Relaxed structures: Ag2CdSiS4

Biaxial strain was applied to Ag2CdSiS4 in the (010) plane. Positive strain is tensile. The atoms and the rest of the lattice relaxed, so that the only stress is the imposed one.

Ag2CdSiS4 (Pmn21), relaxed in r2SCAN+D4 (our DFT code):
{"group": "Pmn2_1", "cell": {"a": 7.601, "b": 7.013, "c": 6.583}, "sites": [["Ag", "4b", 0.2387, 0.8261, 0.9998], ["Cd", "2a", 0, 0.6366, 0.5197], ["S", "2a", 0, 0.3177, 0.6946], ["S", "2a", 0, 0.6048, 0.1336], ["S", "4b", 0.2271, 0.1705, 0.1207], ["Si", "2a", 0, 0.3224, 0.0173]]}

Ag2CdSiS4 (Pmn21), relaxed in PBEsol+D3 (SIESTA):
{"group": "Pmn2_1", "cell": {"a": 7.545, "b": 6.872, "c": 6.486}, "sites": [["Ag", "4b", 0.239, 0.8121, 0.9948], ["Cd", "2a", 0, 0.6432, 0.5283], ["S", "2a", 0, 0.3152, 0.6891], ["S", "2a", 0, 0.6066, 0.1403], ["S", "4b", 0.2293, 0.1581, 0.1202], ["Si", "2a", 0, 0.318, 0.0186]]}

Ag2CdSiS4 (Pmn21), -0.8% biaxial strain in the (010) plane, relaxed in HSE06 (our DFT code):
{"group": "Pmn2_1", "cell": {"a": 7.634, "b": 7.142, "c": 6.559}, "sites": [["Ag", "4b", 0.2401, 0.8311, 0.0045], ["Cd", "2a", 0, 0.6361, 0.5191], ["S", "2a", 0, 0.3214, 0.6924], ["S", "2a", 0, 0.6031, 0.1308], ["S", "4b", 0.2262, 0.1747, 0.119], ["Si", "2a", 0, 0.3247, 0.0166]]}

Ag2CdSiS4 (Pmn21), -0.8% biaxial strain in the (010) plane, relaxed in PBEsol (our DFT code):
{"group": "Pmn2_1", "cell": {"a": 7.557, "b": 6.974, "c": 6.485}, "sites": [["Ag", "4b", 0.2388, 0.8258, 0.0014], ["Cd", "2a", 0, 0.6383, 0.521], ["S", "2a", 0, 0.316, 0.6883], ["S", "2a", 0, 0.6086, 0.1321], ["S", "4b", 0.2284, 0.1672, 0.1224], ["Si", "2a", 0, 0.3221, 0.0172]]}

Ag2CdSiS4 (Pmn21), -0.8% biaxial strain in the (010) plane, relaxed in r2SCAN (our DFT code):
{"group": "Pmn2_1", "cell": {"a": 7.588, "b": 7.113, "c": 6.554}, "sites": [["Ag", "4b", 0.2361, 0.8289, 0.0025], ["Cd", "2a", 0, 0.6352, 0.5208], ["S", "2a", 0, 0.3182, 0.6921], ["S", "2a", 0, 0.6011, 0.1324], ["S", "4b", 0.2274, 0.1709, 0.1197], ["Si", "2a", 0, 0.3219, 0.0165]]}

Ag2CdSiS4 (Pmn21), -0.8% biaxial strain in the (010) plane, relaxed in r2SCAN+D4 (our DFT code):
{"group": "Pmn2_1", "cell": {"a": 7.54, "b": 7.085, "c": 6.53}, "sites": [["Ag", "4b", 0.2344, 0.8278, 0.0017], ["Cd", "2a", 0, 0.6348, 0.5217], ["S", "2a", 0, 0.3172, 0.6915], ["S", "2a", 0, 0.5998, 0.1335], ["S", "4b", 0.2283, 0.1691, 0.1197], ["Si", "2a", 0, 0.3204, 0.0165]]}

Ag2CdSiS4 (Pmn21), -0.8% biaxial strain in the (010) plane, relaxed in PBEsol+D3 (SIESTA):
{"group": "Pmn2_1", "cell": {"a": 7.485, "b": 6.944, "c": 6.434}, "sites": [["Ag", "4b", 0.2355, 0.8129, 0.9964], ["Cd", "2a", 0, 0.6416, 0.5303], ["S", "2a", 0, 0.3156, 0.6864], ["S", "2a", 0, 0.6008, 0.1408], ["S", "4b", 0.2306, 0.1561, 0.1189], ["Si", "2a", 0, 0.3155, 0.0182]]}

Ag2CdSiS4 (Pmn21), +0.8% biaxial strain in the (010) plane, relaxed in HSE06 (our DFT code):
{"group": "Pmn2_1", "cell": {"a": 7.757, "b": 7.016, "c": 6.665}, "sites": [["Ag", "4b", 0.2444, 0.8277, 0.0012], ["Cd", "2a", 0, 0.6383, 0.5167], ["S", "2a", 0, 0.3209, 0.6973], ["S", "2a", 0, 0.6104, 0.1317], ["S", "4b", 0.2242, 0.1771, 0.1203], ["Si", "2a", 0, 0.3271, 0.0173]]}

Ag2CdSiS4 (Pmn21), +0.8% biaxial strain in the (010) plane, relaxed in PBEsol (our DFT code):
{"group": "Pmn2_1", "cell": {"a": 7.679, "b": 6.838, "c": 6.59}, "sites": [["Ag", "4b", 0.2449, 0.8233, 0.9984], ["Cd", "2a", 0, 0.6397, 0.5169], ["S", "2a", 0, 0.3148, 0.6936], ["S", "2a", 0, 0.6178, 0.1317], ["S", "4b", 0.2266, 0.1709, 0.1244], ["Si", "2a", 0, 0.3253, 0.0182]]}

Ag2CdSiS4 (Pmn21), +0.8% biaxial strain in the (010) plane, relaxed in r2SCAN (our DFT code):
{"group": "Pmn2_1", "cell": {"a": 7.71, "b": 6.975, "c": 6.66}, "sites": [["Ag", "4b", 0.2431, 0.8252, 0.9987], ["Cd", "2a", 0, 0.6381, 0.5175], ["S", "2a", 0, 0.3185, 0.6977], ["S", "2a", 0, 0.61, 0.1328], ["S", "4b", 0.2253, 0.1734, 0.1214], ["Si", "2a", 0, 0.325, 0.0178]]}

Ag2CdSiS4 (Pmn21), +0.8% biaxial strain in the (010) plane, relaxed in r2SCAN+D4 (our DFT code):
{"group": "Pmn2_1", "cell": {"a": 7.662, "b": 6.943, "c": 6.635}, "sites": [["Ag", "4b", 0.2424, 0.8244, 0.9979], ["Cd", "2a", 0, 0.638, 0.518], ["S", "2a", 0, 0.3177, 0.6974], ["S", "2a", 0, 0.6096, 0.1337], ["S", "4b", 0.226, 0.1719, 0.1216], ["Si", "2a", 0, 0.3241, 0.018]]}

Ag2CdSiS4 (Pmn21), +0.8% biaxial strain in the (010) plane, relaxed in PBEsol+D3 (SIESTA):
{"group": "Pmn2_1", "cell": {"a": 7.606, "b": 6.799, "c": 6.538}, "sites": [["Ag", "4b", 0.242, 0.8115, 0.9934], ["Cd", "2a", 0, 0.6442, 0.5262], ["S", "2a", 0, 0.3142, 0.6915], ["S", "2a", 0, 0.6121, 0.1398], ["S", "4b", 0.2283, 0.1603, 0.1214], ["Si", "2a", 0, 0.3203, 0.0189]]}

Ag2CdSiS4 (Pmn21), +1.6% biaxial strain in the (010) plane, relaxed in HSE06 (our DFT code):
{"group": "Pmn2_1", "cell": {"a": 7.818, "b": 6.956, "c": 6.718}, "sites": [["Ag", "4b", 0.2462, 0.8262, 0.9997], ["Cd", "2a", 0, 0.639, 0.5155], ["S", "2a", 0, 0.3204, 0.6996], ["S", "2a", 0, 0.6139, 0.132], ["S", "4b", 0.2234, 0.1784, 0.121], ["Si", "2a", 0, 0.3282, 0.0176]]}

Ag2CdSiS4 (Pmn21), +1.6% biaxial strain in the (010) plane, relaxed in PBEsol (our DFT code):
{"group": "Pmn2_1", "cell": {"a": 7.74, "b": 6.773, "c": 6.642}, "sites": [["Ag", "4b", 0.2473, 0.822, 0.997], ["Cd", "2a", 0, 0.6401, 0.5151], ["S", "2a", 0, 0.3138, 0.696], ["S", "2a", 0, 0.6222, 0.1316], ["S", "4b", 0.2258, 0.1726, 0.1254], ["Si", "2a", 0, 0.3267, 0.0186]]}

Ag2CdSiS4 (Pmn21), +1.6% biaxial strain in the (010) plane, relaxed in r2SCAN (our DFT code):
{"group": "Pmn2_1", "cell": {"a": 7.771, "b": 6.907, "c": 6.713}, "sites": [["Ag", "4b", 0.2459, 0.8236, 0.997], ["Cd", "2a", 0, 0.6391, 0.516], ["S", "2a", 0, 0.3181, 0.7003], ["S", "2a", 0, 0.6144, 0.133], ["S", "4b", 0.2243, 0.1749, 0.1223], ["Si", "2a", 0, 0.3265, 0.0184]]}

Ag2CdSiS4 (Pmn21), +1.6% biaxial strain in the (010) plane, relaxed in r2SCAN+D4 (our DFT code):
{"group": "Pmn2_1", "cell": {"a": 7.722, "b": 6.873, "c": 6.688}, "sites": [["Ag", "4b", 0.2456, 0.8226, 0.9961], ["Cd", "2a", 0, 0.6391, 0.5164], ["S", "2a", 0, 0.3175, 0.7002], ["S", "2a", 0, 0.6143, 0.1338], ["S", "4b", 0.225, 0.1734, 0.1225], ["Si", "2a", 0, 0.3258, 0.0186]]}

Ag2CdSiS4 (Pmn21), +1.6% biaxial strain in the (010) plane, relaxed in PBEsol+D3 (SIESTA):
{"group": "Pmn2_1", "cell": {"a": 7.666, "b": 6.727, "c": 6.59}, "sites": [["Ag", "4b", 0.2446, 0.811, 0.992], ["Cd", "2a", 0, 0.6449, 0.5243], ["S", "2a", 0, 0.3129, 0.6939], ["S", "2a", 0, 0.6178, 0.1394], ["S", "4b", 0.2273, 0.1628, 0.1227], ["Si", "2a", 0, 0.3227, 0.0191]]}

Ag2CdSiS4 (Pmn21), +1.6% biaxial strain in the (010) plane, other dimensions held, relaxed in HSE06 (our DFT code):
{"group": "Pmn2_1", "cell": {"a": 7.818, "b": 7.079, "c": 6.718}, "sites": [["Ag", "4b", 0.2449, 0.8285, 0.0018], ["Cd", "2a", 0, 0.6374, 0.5163], ["S", "2a", 0, 0.322, 0.6983], ["S", "2a", 0, 0.6097, 0.1313], ["S", "4b", 0.2235, 0.179, 0.1198], ["Si", "2a", 0, 0.328, 0.0172]]}

Ag2CdSiS4 (Pmn21), +1.6% biaxial strain in the (010) plane, other dimensions held, relaxed in PBEsol (our DFT code):
{"group": "Pmn2_1", "cell": {"a": 7.74, "b": 6.906, "c": 6.642}, "sites": [["Ag", "4b", 0.2454, 0.8246, 0.9994], ["Cd", "2a", 0, 0.6392, 0.5162], ["S", "2a", 0, 0.316, 0.6941], ["S", "2a", 0, 0.6173, 0.1306], ["S", "4b", 0.2259, 0.1726, 0.1242], ["Si", "2a", 0, 0.3261, 0.0179]]}

Ag2CdSiS4 (Pmn21), +1.6% biaxial strain in the (010) plane, other dimensions held, relaxed in r2SCAN (our DFT code):
{"group": "Pmn2_1", "cell": {"a": 7.771, "b": 7.044, "c": 6.713}, "sites": [["Ag", "4b", 0.2437, 0.8265, 0.9997], ["Cd", "2a", 0, 0.6374, 0.5168], ["S", "2a", 0, 0.3198, 0.6985], ["S", "2a", 0, 0.6096, 0.1319], ["S", "4b", 0.2245, 0.1755, 0.121], ["Si", "2a", 0, 0.3261, 0.0176]]}

Ag2CdSiS4 (Pmn21), +1.6% biaxial strain in the (010) plane, other dimensions held, relaxed in r2SCAN+D4 (our DFT code):
{"group": "Pmn2_1", "cell": {"a": 7.722, "b": 7.013, "c": 6.688}, "sites": [["Ag", "4b", 0.2432, 0.8262, 0.9991], ["Cd", "2a", 0, 0.6373, 0.517], ["S", "2a", 0, 0.3191, 0.6982], ["S", "2a", 0, 0.6095, 0.1324], ["S", "4b", 0.2252, 0.1742, 0.1213], ["Si", "2a", 0, 0.3255, 0.0177]]}

Ag2CdSiS4 (Pmn21), +1.6% biaxial strain in the (010) plane, other dimensions held, relaxed in PBEsol+D3 (SIESTA):
{"group": "Pmn2_1", "cell": {"a": 7.666, "b": 6.872, "c": 6.59}, "sites": [["Ag", "4b", 0.2428, 0.8141, 0.9946], ["Cd", "2a", 0, 0.6421, 0.5251], ["S", "2a", 0, 0.3147, 0.6921], ["S", "2a", 0, 0.6128, 0.1378], ["S", "4b", 0.2278, 0.1634, 0.1215], ["Si", "2a", 0, 0.322, 0.0187]]}
